Relaxed structures: amorphous SiO2/HfO2 with an oxide layer of 50% B and 50% Sn

Each slab has the added oxide between SiO2 below and HfO2 above. Learned potentials melted, quenched and relaxed it. DFT then relaxed only its middle, for up to 12 steps.

A slab (B4Hf24O110Si24Sn4), relaxed in r2SCAN:
166
Lattice="10.5 0 0 0 10.5 0 0 0 29" pbc="T T F"
O 3.287 2.171 5.224
O 3.533 9.895 5.168
O 1.272 0.677 5.257
O 3.229 7.18 5.517
O 9.991 2.781 5.611
O 2.45 4.68 5.734
Si 2.821 0.724 5.771
O 5.011 3.895 5.911
O 9.232 0.253 5.96
Si 0.002 1.269 6.018
O 7.404 2.807 6.067
Si 3.462 3.5 6.131
Si 3.416 8.642 6.198
Si 2.376 6.126 6.429
Si 8.826 3.444 6.539
O 8.62 5.064 6.638
O 0.836 6.633 6.591
Si 6.089 3.212 6.915
O 1.993 8.897 6.994
O 4.726 8.61 7.132
O 7.237 9.408 7.085
O 6.768 6.92 7.331
Si 8.752 9.887 7.26
O 3.221 0.674 7.377
O 9.786 8.64 7.432
Si 0.744 7.982 7.521
O 0.48 1.343 7.577
O 5.498 1.942 7.737
O 3.233 3.182 7.73
Si 6.188 8.374 7.749
Si 7.53 5.58 7.753
O 3.021 6.167 7.944
O 6.457 4.384 7.966
O 9.069 2.975 8.081
Si 3.953 1.817 8.279
O 8.807 0.345 8.579
Si 9.789 1.639 8.638
O 1.132 7.606 9.045
O 8.233 5.79 9.222
Si 2.53 6.825 9.372
O 6.14 8.461 9.356
O 3.983 1.55 9.813
O 3.635 7.914 9.855
O 10.08 1.877 10.194
Si 5.136 7.817 10.444
O 2.197 5.836 10.623
O 5.343 6.223 10.739
Si 8.749 5.692 10.754
O 9.522 4.279 11.073
O 9.801 6.861 11.059
Si 3.865 1.292 11.377
Si 9.446 2.706 11.442
O 3.417 10.264 11.596
O 2.585 2.171 11.849
O 7.884 2.384 11.807
O 5.455 8.608 11.825
O 7.602 5.877 11.889
Sn 0.971 6.587 11.973
O 5.294 1.609 12.069
Si 6.019 5.676 12.118
O 1.523 8.435 12.129
O 5.814 4.096 12.358
O 10.459 2.267 12.639
Si 6.457 2.623 12.572
Si 2.528 9.514 12.719
Si 1.475 1.832 12.982
O 5.374 6.562 13.342
O 1.605 0.227 13.388
Si 5.138 8.193 13.369
O 0.776 5.598 13.629
O 3.607 8.733 13.697
O 6.685 2.418 14.162
O 1.942 2.763 14.219
O 6.073 8.933 14.449
B 3.2 2.599 14.728
O 3.742 1.29 14.803
O 0.462 7.742 14.99
O 3.923 3.615 15.207
Si 0.487 6.109 15.158
O 8.755 2.029 15.255
B 7.394 2.202 15.298
B 6.841 8.59 15.553
B 0.556 8.917 15.622
O 9.981 9.758 15.562
O 7.349 7.346 15.676
O 9.566 5.596 15.766
O 1.648 5.716 16.201
Sn 2.981 0.391 16.342
Sn 10.002 1.023 16.334
O 1.72 9.311 16.309
O 6.726 2.264 16.508
O 7.029 9.52 16.545
O 1.33 1.707 16.607
O 6.25 5.019 16.666
Hf 5.014 3.569 16.836
Hf 7.988 5.955 16.889
O 3.835 1.723 17.676
O 3.747 9.796 17.817
O 9.062 0.714 18.111
O 0.58 7.543 18.102
O 0.789 3.956 18.24
O 8.572 4.072 18.199
O 3.434 4.249 18.165
Hf 1.804 5.766 18.158
O 8.292 7.471 18.288
O 3.211 7.285 18.355
Hf 7.554 2.352 18.523
Hf 7.384 9.37 18.496
Hf 2 2.44 18.609
Sn 1.984 8.926 18.611
O 1.44 0.411 18.76
O 5.819 3.201 18.813
O 6.396 0.675 19.012
O 5.746 8.834 19.378
Hf 4.472 0.391 19.45
O 5.707 5.825 19.688
Hf 9.864 4.123 19.829
Hf 9.757 7.4 19.802
Hf 4.563 4.26 19.934
O 0.546 5.801 19.852
Hf 4.527 7.357 19.878
Hf 10.203 0.437 19.971
O 0.563 2.31 20.1
O 0.554 9.07 20.128
O 3.448 2.204 20.186
O 8.581 9.384 20.197
O 8.502 2.279 20.289
O 3.318 9.282 20.271
O 3.182 5.706 20.367
O 8.626 5.732 20.404
O 4.455 0.501 21.955
O 9.707 0.491 21.969
O 4.456 3.998 21.956
O 9.708 3.993 21.972
O 4.457 7.5 21.952
O 9.708 7.495 21.972
O 1.928 7.498 22.149
O 1.928 0.495 22.15
O 7.18 0.504 22.162
O 1.931 3.998 22.154
O 7.182 4.001 22.16
O 7.184 7.503 22.161
Hf 3.047 2.248 22.436
Hf 3.046 5.75 22.436
Hf 3.046 9.248 22.434
Hf 8.299 2.251 22.456
Hf 8.299 5.751 22.456
Hf 8.298 9.254 22.455
Hf 0.466 0.494 23.549
Hf 5.707 0.503 23.544
Hf 5.708 4.002 23.543
Hf 5.708 7.503 23.541
Hf 0.468 3.995 23.551
Hf 0.466 7.496 23.551
O 9.676 2.245 23.925
O 4.417 2.254 23.912
O 9.671 5.743 23.929
O 4.416 5.755 23.91
O 4.416 9.252 23.908
O 9.671 9.251 23.928
O 1.618 2.244 23.968
O 6.859 2.254 23.978
O 1.614 5.749 23.968
O 6.856 5.753 23.973
O 1.615 9.243 23.968
O 6.856 9.254 23.974

A slab (B4Hf24O110Si24Sn4), relaxed in r2SCAN:
166
Lattice="10.5 0 0 0 10.5 0 0 0 29" pbc="T T F"
O 6.418 1.572 5.32
O 6.151 4.342 5.346
O 4.098 6.416 5.321
O 1.29 6.825 5.365
O 8.534 3.008 5.493
O 9.166 7.465 5.465
O 7.341 9.453 5.627
O 0.769 2.7 5.892
Si 6.956 3.012 5.889
O 6.619 6.899 5.897
O 4.811 10.078 5.885
O 10.021 4.987 5.955
Si 5.498 5.743 5.953
Si 6.309 0.128 6.079
Si 10.364 6.546 6.095
Si 2.75 7.057 6.06
Si 7.791 7.989 6.18
O 2.642 0.963 6.35
Si 9.867 3.431 6.3
O 2.774 8.665 6.291
Si 3.431 10.082 6.714
Si 2.055 2.389 6.848
O 3.116 3.634 6.868
O 6.863 2.955 7.522
O 5.06 5.32 7.46
O 2.64 6.227 7.454
O 6.517 0.387 7.664
O 10.346 6.828 7.706
Si 3.524 4.917 7.813
O 8.091 8.083 7.787
O 9.66 3.035 7.875
O 3.594 10.123 8.32
O 1.585 2.335 8.406
Si 6.589 1.735 8.55
Si 9.029 7.041 8.626
O 8.13 5.674 8.8
Si 0.231 2.898 9.127
O 5.121 2.106 9.168
O 3.523 4.334 9.316
O 7.644 1.56 9.758
Si 3.124 9.697 9.795
O 6.059 4.394 9.892
O 1.547 10.024 9.893
Si 4.752 3.462 9.97
O 0.248 4.291 9.993
Si 7.033 5.618 10.008
O 3.413 8.133 10.125
O 9.435 10.093 10.083
O 6.366 7.112 10.235
O 9.382 7.396 10.163
O 0.066 1.807 10.297
Si 0.321 0.235 10.624
O 1.718 6.287 10.582
O 6.937 9.692 10.587
Si 8.1 0.304 10.676
O 3.912 0.027 10.939
Si 0.767 5.186 11.248
Si 2.973 7.05 11.249
Si 6.631 8.292 11.325
O 7.914 5.425 11.358
O 4.386 3.075 11.477
Si 8.889 6.704 11.573
O 4.073 5.949 11.657
O 0.429 0.1 12.237
O 8.436 0.761 12.201
O 10.2 6.01 12.183
O 5.34 8.643 12.23
O 7.939 7.853 12.266
O 1.527 4.327 12.422
Si 4.535 10.084 12.356
O 2.439 7.729 12.646
Sn 3.585 4.324 12.707
O 5.415 0.765 12.961
Si 9.729 0.661 13.213
O 3.429 9.705 13.494
B 3.06 8.393 13.662
O 10.2 2.086 13.837
O 2.8 2.706 13.783
O 4.005 5.16 14.438
O 9.498 10.076 14.411
Hf 0.874 3.545 14.487
O 7.545 1.674 14.666
O 9.307 6.924 14.699
Sn 5.798 0.904 14.858
O 1.023 5.731 14.884
O 3.389 7.836 14.869
B 3.246 2.728 15.101
B 0.072 6.733 15.131
O 6.675 9.304 15.055
O 4.617 2.679 15.342
Hf 8.532 8.688 15.349
O 2.204 2.984 15.948
Sn 5.236 4.753 15.947
O 10.058 3.772 15.969
O 5.867 6.653 16.032
O 0.581 7.675 16.04
Hf 8.297 2.627 16.179
O 4.685 0.087 16.259
O 7.015 4.074 16.278
Sn 2.461 6.63 16.253
Hf 5.151 8.433 16.269
O 3.707 5.242 17.198
O 7.241 1.374 17.441
O 3.394 8.118 17.353
O 8.743 8.601 17.362
O 9.582 2.155 17.794
O 9.224 5.551 17.94
O 1.359 5.996 17.908
O 6.051 9.075 17.91
O 4.928 2.514 18.095
Hf 10.477 3.93 18.132
Hf 10.293 7.441 18.116
Hf 5.359 0.57 18.209
O 1.047 8.696 18.874
B 5.353 3.392 19.008
O 6.668 3.733 19.207
Hf 8.249 1.673 19.304
O 1.515 3.799 19.294
Hf 2.872 5.188 19.256
Hf 2.923 8.77 19.284
Hf 7.616 8.907 19.332
Hf 7.81 5.463 19.412
O 6.75 7.063 19.405
O 3.946 10.455 19.522
O 9.18 0.002 19.745
O 6.686 0.269 19.683
O 9.217 3.661 19.779
O 4.367 3.984 19.769
O 3.682 7.026 19.811
O 9.247 7.271 19.81
O 2.795 1.879 21.439
O 8.045 1.879 21.442
O 2.795 5.381 21.439
O 8.045 5.38 21.441
O 2.796 8.879 21.438
O 8.046 8.877 21.441
O 0.073 1.876 21.641
O 5.324 1.878 21.637
O 0.073 5.376 21.639
O 5.324 5.377 21.636
O 0.074 8.876 21.638
O 5.323 8.879 21.635
Hf 4.213 0.129 21.923
Hf 9.462 0.124 21.926
Hf 4.212 3.629 21.922
Hf 9.461 3.625 21.927
Hf 4.211 7.128 21.921
Hf 9.461 7.125 21.926
Hf 1.548 1.875 23.026
Hf 6.798 1.877 23.026
Hf 1.549 5.375 23.026
Hf 6.798 5.377 23.026
Hf 1.55 8.874 23.025
Hf 6.797 8.877 23.025
O 2.846 0.127 23.395
O 5.653 0.128 23.448
O 8.094 0.126 23.399
O 2.844 3.628 23.394
O 5.653 3.629 23.45
O 8.094 3.629 23.4
O 2.845 7.128 23.397
O 5.653 7.128 23.448
O 8.094 7.128 23.401
O 0.404 0.124 23.451
O 0.403 3.626 23.454
O 0.405 7.125 23.451

A slab (B4Hf24O110Si24Sn4), relaxed in r2SCAN:
166
Lattice="10.5 0 0 0 10.5 0 0 0 29" pbc="T T F"
O 5.259 4.156 5.33
O 2.559 4.74 5.261
O 4.433 6.752 5.274
O 10.474 4.151 5.598
Si 4.066 5.213 5.708
O 2.59 8.597 5.707
O 5.955 1.586 5.815
O 5.133 9.379 5.77
O 7.864 3.404 6.008
O 10.284 9.016 5.985
Si 4.122 8.143 6.113
Si 6.244 3.152 6.195
Si 1.242 4.993 6.212
O 0.971 6.608 6.244
O 7.634 10.082 6.271
Si 6.064 0.06 6.429
Si 1.165 8.214 6.415
Si 9.262 3.897 6.672
Si 8.955 9.348 6.911
O 3.843 5.244 7.307
O 9.126 5.378 7.314
O 8.441 7.936 7.485
O 5.896 3.523 7.74
O 4.256 7.725 7.712
O 1.379 4.453 7.764
O 5.434 0.229 7.928
O 9.848 2.943 7.887
O 1.408 8.662 7.948
O 6.817 6.023 8.088
O 9.446 10.3 8.125
Si 8.358 6.497 8.164
Si 3.867 6.323 8.501
Si 6.134 4.733 8.802
Si 0.545 3.571 8.861
O 0.107 6.959 9.147
O 2.572 6.621 9.338
Si 1.464 7.785 9.304
Si 5.739 0.074 9.464
O 4.828 5.469 9.451
Si 8.897 0.2 9.598
O 7.319 10.492 9.558
O 1.536 2.697 9.804
O 8.437 6.363 9.82
O 10.344 4.514 10.002
O 5.185 1.432 10.101
O 9.174 1.716 10.149
O 6.76 4.177 10.215
Si 9.936 6.04 10.3
O 5.122 9.308 10.294
O 1.58 8.357 10.821
O 9.34 9.677 10.81
Si 1.734 2.424 11.43
O 2.999 1.449 11.577
Si 4.595 1.597 11.586
Si 6.053 4.375 11.676
Si 9.383 1.989 11.768
O 10.371 6.58 11.757
O 5.029 3.126 11.926
O 5.295 5.828 11.864
Si 5.464 9.284 11.898
O 0.443 1.637 11.966
O 7.046 9.096 12.081
Si 1.229 7.436 12.151
Si 8.464 9.821 12.198
O 5.064 0.274 12.443
O 9.172 3.437 12.43
O 2.002 3.715 12.412
O 8.38 0.928 12.487
O 2.35 6.372 12.609
O 4.798 8.037 12.691
O 7.127 4.48 12.886
B 4.904 6.681 12.851
B 8.428 4.26 13.25
O 1.084 8.43 13.385
O 9.139 9.129 13.466
Sn 2.683 4.854 13.796
O 4.488 6.084 14.08
Si 0.048 9.346 14.206
O 8.962 4.859 14.345
O 0.614 0.362 14.381
O 5.072 3.358 14.457
O 5.751 1.166 14.988
B 5.918 2.5 15.113
B 8.509 5.835 15.29
O 7.139 6.16 15.409
Sn 5.517 4.989 15.563
O 3.077 4.594 15.702
O 10.447 8.947 15.768
O 6.73 3.141 16.008
O 9.478 6.486 15.959
O 2.963 9.526 16.143
Hf 4.36 0.54 16.195
Sn 1.228 0.169 16.267
O 2.688 1.692 16.322
O 4.945 4.586 17.425
Hf 9.828 7.864 17.47
O 0.419 1.369 17.629
Hf 3.052 3.415 17.6
O 5.148 9.913 17.613
O 4.807 1.972 17.662
O 1.407 6.941 17.675
O 1.181 4.057 17.794
O 4.754 7.333 17.829
O 8.402 9.405 17.839
O 8.334 4.301 17.858
O 7.925 7.004 17.88
O 1.046 9.434 17.945
Hf 2.876 8.354 18.025
Hf 6.641 3.164 18.141
O 8.184 1.79 18.155
Hf 9.93 3.112 18.282
Hf 6.56 8.488 18.266
O 3.141 4.706 19.233
Hf 1.259 5.721 19.294
Hf 4.772 5.922 19.324
O 3.075 9.902 19.35
Sn 8.393 0.271 19.435
Hf 1.137 0.445 19.429
Hf 4.723 0.715 19.379
Hf 8.288 5.745 19.377
O 2.921 1.968 19.526
O 6.443 4.737 19.499
O 9.994 7.119 19.47
O 10.038 4.635 19.678
O 6.539 9.974 19.684
O 6.201 2.111 19.837
O 2.949 7.199 19.784
O 10.158 2.015 19.899
O 6.408 7.285 19.873
O 10.04 9.92 20.003
O 1.225 0.887 21.459
O 4.723 0.887 21.459
O 8.226 0.887 21.46
O 1.223 6.138 21.458
O 4.725 6.138 21.458
O 8.226 6.138 21.457
O 1.224 8.665 21.65
O 1.225 3.413 21.652
O 4.725 3.413 21.654
O 8.222 3.413 21.651
O 4.724 8.664 21.653
O 8.224 8.664 21.651
Hf 2.974 2.298 21.942
Hf 6.473 2.299 21.943
Hf 9.973 2.298 21.941
Hf 2.973 7.549 21.94
Hf 6.473 7.549 21.941
Hf 9.973 7.548 21.94
Hf 1.225 4.884 23.041
Hf 4.725 4.885 23.041
Hf 8.224 4.885 23.041
Hf 1.224 10.134 23.042
Hf 4.725 10.134 23.043
Hf 8.225 10.134 23.043
O 2.974 0.928 23.418
O 6.474 0.927 23.417
O 9.975 0.929 23.417
O 2.973 6.178 23.414
O 6.476 6.178 23.414
O 9.973 6.179 23.414
O 2.974 3.737 23.467
O 6.473 3.736 23.47
O 9.973 3.737 23.464
O 2.973 8.986 23.466
O 6.475 8.986 23.468
O 9.975 8.986 23.466

A slab (B4Hf24O110Si24Sn4), relaxed in r2SCAN:
166
Lattice="10.5 0 0 0 10.5 0 0 0 29" pbc="T T F"
O 8.712 0.802 5.222
O 0.924 1.578 5.337
O 3.571 0.845 5.389
O 3.072 6.178 5.378
O 9.361 3.34 5.464
O 2.744 3.464 5.478
O 6.132 10.405 5.62
O 8.337 8.736 5.664
Si 9.87 1.815 5.802
O 0.664 5.128 5.785
O 4.128 8.732 5.848
Si 2.43 1.911 5.906
O 8.807 6.131 5.874
Si 2.249 4.91 6.026
Si 7.721 10.218 5.966
Si 4.583 10.281 6.147
Si 9.651 4.77 6.208
Si 3.612 7.319 6.434
Si 8.448 7.494 6.704
O 4.711 6.505 7.312
O 9.931 1.533 7.405
O 7.008 7.413 7.398
O 2.352 7.602 7.444
O 2.51 1.845 7.533
O 7.852 10.403 7.578
O 2.392 4.998 7.651
O 4.439 0.126 7.75
O 9.295 4.494 7.78
O 9.434 7.773 7.982
O 7.606 2.42 8.074
O 6.715 4.896 8.162
Si 6.062 6.389 8.173
Si 8.604 1.15 8.259
Si 7.96 3.932 8.533
Si 2.115 6.365 8.483
Si 3.667 1.329 8.552
O 4.771 2.489 8.928
O 0.669 6.314 9.142
Si 10.112 7.496 9.401
O 3.141 6.279 9.736
O 5.713 6.831 9.695
O 8.905 0.82 9.829
O 0.422 8.821 9.862
O 3.01 0.906 9.967
O 8.342 3.91 10.077
Si 4.582 3.05 10.48
Si 4.524 6.112 10.55
O 9.037 6.953 10.469
O 0.693 1.713 10.644
O 5.082 4.563 10.651
O 3.469 9.025 10.746
O 3.01 3.179 10.981
Si 9.757 1.149 11.17
Sn 1.597 9.321 11.327
O 5.255 1.876 11.411
Si 2.068 1.96 11.444
Sn 4.412 0.083 11.464
Si 9.055 3.971 11.498
O 0.133 4.422 11.514
O 9.056 2.386 12.009
O 4.246 6.694 12.027
Si 8.538 6.779 12.005
O 7.191 7.652 12.129
O 10.245 10.322 12.065
O 2.522 0.596 12.341
O 8.302 5.174 12.296
O 1.818 7.958 12.712
O 5.51 9.69 12.745
Si 1.021 4.352 12.868
O 2.239 5.359 12.929
O 1.502 2.732 12.96
Si 2.957 6.822 13.02
O 9.669 7.361 13.023
Si 6.657 8.697 13.262
O 7.893 9.661 13.715
Sn 9.716 9.082 13.943
O 0.084 4.557 14.148
O 3.521 7.114 14.485
O 6.132 7.754 14.45
O 0.6 10.183 14.727
Hf 1.277 1.501 14.786
B 9.708 3.823 14.883
O 9.984 2.453 15.135
Si 4.837 7.408 15.388
O 3.145 1.654 15.464
O 8.629 4.276 15.508
O 9.207 8.143 15.909
O 5.218 6.081 16.224
O 4.608 8.713 16.316
O 0.366 6.433 16.537
B 7.944 8.443 16.548
O 7.404 9.649 16.532
O 6.812 1.931 16.729
B 2.824 2.003 16.757
O 1.411 2.107 16.842
B 9.978 7.37 16.832
Hf 8.542 2.759 16.866
O 7.358 7.472 17.325
O 3.589 2.208 17.841
Hf 5.837 9.241 17.786
O 7.426 4.129 17.971
Hf 6.117 5.827 17.96
O 9.391 1.151 18.062
O 9.723 7.589 18.176
Hf 5.745 2.397 18.315
O 9.929 3.798 18.309
O 5.116 0.422 18.513
O 4.941 4.27 18.458
O 2.061 4.579 18.519
Hf 0.626 5.84 18.496
O 5.115 7.504 18.66
Sn 0.647 1.996 18.801
O 1.692 0.249 18.923
O 1.804 7.269 19.127
O 7.319 9.361 19.395
O 7.289 2.231 19.684
O 7.387 5.982 19.715
Hf 8.498 0.535 19.841
Hf 3.365 0.715 19.777
Hf 3.398 3.983 19.804
Hf 8.478 4.135 19.798
Hf 8.503 7.74 19.788
Hf 3.519 7.553 19.897
O 2.054 2.454 20.144
O 9.883 5.769 20.219
O 4.612 2.352 20.301
O 9.759 2.266 20.38
O 4.224 5.777 20.422
O 4.139 9.393 20.365
O 9.651 9.383 20.378
O 3.279 0.599 21.982
O 8.531 0.593 21.981
O 3.279 4.087 21.973
O 8.534 4.105 21.973
O 3.285 7.576 21.979
O 8.537 7.604 21.971
O 0.557 0.595 22.187
O 5.803 0.597 22.177
O 0.556 4.098 22.175
O 5.808 4.096 22.161
O 0.564 7.599 22.172
O 5.81 7.592 22.162
Hf 4.688 2.347 22.463
Hf 9.945 2.348 22.465
Hf 4.689 5.842 22.457
Hf 9.944 5.85 22.458
Hf 4.696 9.341 22.46
Hf 9.944 9.345 22.47
Hf 2.029 0.594 23.57
Hf 7.276 0.597 23.561
Hf 2.028 4.094 23.562
Hf 7.273 4.1 23.553
Hf 2.028 7.59 23.564
Hf 7.278 7.595 23.553
O 3.318 2.347 23.939
O 8.564 2.354 23.927
O 3.318 5.833 23.933
O 8.565 5.854 23.924
O 3.32 9.337 23.927
O 8.568 9.346 23.937
O 0.877 2.348 23.995
O 6.125 2.353 23.986
O 0.875 5.848 23.991
O 6.123 5.846 23.982
O 0.879 9.34 24.001
O 6.129 9.343 23.985

A slab (B4Hf24O110Si24Sn4), relaxed in r2SCAN:
166
Lattice="10.5 0 0 0 10.5 0 0 0 29" pbc="T T F"
O 4.519 5.859 5.296
O 6.736 7.377 5.435
O 4.384 8.617 5.398
O 4.951 3.143 5.63
O 5.227 0.574 5.832
O 8.844 5.83 5.773
Si 5.155 7.275 5.819
O 8.979 3.137 5.972
O 2.621 10.382 6.085
O 0.638 4.596 6.229
Si 4.517 4.554 6.287
Si 4.161 9.939 6.304
Si 8.043 7.101 6.37
O 9.036 8.365 6.432
O 8.569 0.456 6.478
O 1.422 2.11 6.54
Si 9.541 4.578 6.489
Si 5.426 1.963 6.647
Si 8.461 1.982 6.994
O 3.075 4.313 6.98
Si 1.598 0.597 7.12
Si 1.624 3.633 7.094
O 6.899 2.22 7.213
Si 9.264 9.726 7.268
O 0.322 10.137 7.313
O 5.689 4.797 7.394
O 5.017 7.252 7.445
O 7.51 6.721 7.867
O 4.37 9.854 7.944
O 4.508 1.939 8.001
O 9.303 4.631 8.122
Si 6.006 6.187 8.166
O 9.339 2.092 8.375
O 2.257 0.732 8.599
O 1.1 3.578 8.647
O 8.564 9.489 8.736
Si 3.866 0.668 8.785
Si 10.008 3.449 9.007
O 5.632 6.048 9.709
O 0.053 8.007 9.968
Si 9.169 8.882 10.135
O 4.311 0.501 10.309
O 9.593 3.891 10.495
O 8.089 7.859 10.78
O 1.933 6.088 10.89
O 9.466 10.131 11.144
O 6.859 4.277 11.154
Si 5.697 5.424 11.189
Si 1.009 7.417 11.152
O 8.196 2.001 11.29
Si 8.305 3.606 11.454
O 2.08 8.605 11.518
O 4.218 4.891 11.654
Si 4.004 0.724 11.875
O 2.734 1.698 11.911
O 6.356 9.34 11.979
Si 9.15 0.929 12.058
Si 2.655 5.182 12.063
Si 7.147 7.924 12.09
O 6.155 6.643 12.165
O 1.688 3.901 12.367
O 0.09 7.113 12.444
O 0.069 1.639 12.478
O 5.417 1.169 12.575
B 2.488 9.085 12.71
Si 1.55 2.329 12.834
O 3.542 9.935 12.775
O 8.755 4.07 12.925
Si 6.508 0.052 13.05
O 8.073 0.487 13.231
O 7.996 8.021 13.447
O 2.648 6.035 13.484
O 1.837 8.743 13.904
Sn 0.916 6.757 14.195
O 1.934 1.995 14.361
Si 9.192 4.348 14.437
O 6.026 9.966 14.485
O 9.564 5.938 14.619
O 10.489 3.58 14.924
Sn 8.509 7.798 15.266
O 4.19 8.642 15.304
B 5.008 9.726 15.35
O 7.927 4.057 15.39
O 4.826 5.117 15.445
O 10.463 0.321 15.542
O 10.478 7.992 15.65
O 4.58 2.762 15.749
Hf 1.375 9.597 15.736
Sn 0.772 2.128 16.03
Hf 3.961 6.773 15.966
O 1.973 6.512 16.072
O 7.465 1.869 16.226
B 4.713 4.02 16.239
O 7.324 6.661 16.343
O 7.986 9.345 16.338
B 7.592 3.185 16.379
O 5.012 0.066 16.455
O 2.316 0.626 16.579
Hf 7.013 0.224 17.172
Sn 3.861 1.653 17.213
O 2.216 2.964 17.519
O 10.043 5.248 17.506
O 9.977 2.268 17.559
O 7.352 3.817 17.596
O 4.673 4.153 17.631
O 1.625 8.781 17.684
Hf 8.17 5.747 17.788
Hf 0.747 6.782 17.785
O 4.583 7.088 17.757
O 9.286 7.567 18.192
O 5.61 1.649 18.503
O 5.925 9.487 18.62
O 8.22 0.27 18.867
O 1.954 5.736 18.911
O 3.354 0.617 19.115
Hf 5.919 3.749 19.174
O 6.619 5.727 19.2
Hf 9.432 1.923 19.343
Hf 2.19 3.869 19.285
Hf 5.609 7.566 19.337
Hf 1.917 9.67 19.439
O 0.211 0.203 19.527
Hf 9.205 9.067 19.478
Hf 5.122 0.208 19.894
O 7.605 2.912 20.017
O 0.496 3.094 20.024
O 4.024 3.365 20.033
O 0.549 8.219 19.999
O 7.472 8.253 20.07
O 3.981 8.731 20.053
O 5.706 6.845 21.637
O 9.205 6.847 21.634
O 2.213 6.85 21.633
O 2.216 1.594 21.658
O 5.709 1.592 21.66
O 9.203 1.592 21.66
O 2.213 4.12 21.843
O 9.209 4.117 21.849
O 2.215 9.377 21.831
O 5.718 9.375 21.834
O 9.213 9.375 21.832
O 5.708 4.118 21.854
Hf 0.461 3.006 22.141
Hf 3.96 3.003 22.145
Hf 7.458 3.004 22.147
Hf 0.464 8.26 22.112
Hf 3.965 8.258 22.113
Hf 7.463 8.257 22.116
Hf 2.216 0.336 23.236
Hf 5.716 0.336 23.238
Hf 9.213 0.336 23.237
Hf 2.212 5.598 23.222
Hf 5.709 5.598 23.229
Hf 9.21 5.598 23.224
O 0.463 1.631 23.611
O 3.962 1.63 23.62
O 7.458 1.632 23.621
O 0.46 6.89 23.584
O 3.958 6.89 23.591
O 7.458 6.891 23.592
O 0.465 9.688 23.65
O 3.966 9.686 23.65
O 3.957 4.448 23.666
O 0.463 4.451 23.658
O 7.461 4.451 23.664
O 7.467 9.687 23.655
